Relaxed point defects in PtBi2 (P31m)

Each is one defect in a periodic cell, named by the atoms that it adds and removes. Nearby atoms may have rearranged, and its site needn't be the most stable one. Unless it was free, the lattice is the bulk crystal's, which may come from another functional.

One interstitial H atom (Bi24HPt12), relaxed in r2SCAN+rVV10 with the lattice free:
37
Lattice="-3.2803 5.8088 6.0722 -3.2803 -5.8088 6.0723 6.6716 0 12.2039" pbc="T T T"
Bi -0.044 -0.007 0.171
Pt -0.864 -1.619 2.217
Pt -0.864 1.606 2.217
Bi -2.022 -3.6 3.863
Bi -2.022 3.587 3.863
Bi -0.01 -0.007 6.187
Bi -3.254 -1.917 6.928
Bi -3.254 1.904 6.928
Pt -0.835 -1.577 8.332
Pt 1.779 -0.007 8.331
Pt -0.835 1.564 8.332
H 0.035 -0.007 8.938
Bi -1.984 -3.585 9.957
Bi 1.374 -2.323 9.99
Bi -2.617 -0.007 9.976
Bi 4.11 -0.007 9.959
Bi 1.374 2.31 9.99
Bi -1.984 3.572 9.957
Bi 0.043 -0.007 12.274
Bi 0.061 -3.889 13.042
Bi -3.244 -1.933 13.025
Bi 3.397 -1.94 13.036
Bi -3.244 1.92 13.025
Bi 3.397 1.927 13.036
Bi 0.061 3.876 13.042
Pt -0.803 -1.562 14.346
Pt 1.839 -0.007 14.336
Pt -0.803 1.549 14.346
Pt 2.485 -4.224 14.393
Pt -4.793 -0.007 14.362
Pt 2.485 4.211 14.393
Bi 1.36 -2.208 16.028
Bi -2.49 -0.007 16.011
Bi 4.138 -0.007 16.033
Bi 1.36 2.195 16.028
Bi 0.034 -0.007 18.403
Pt 1.83 -0.007 20.445
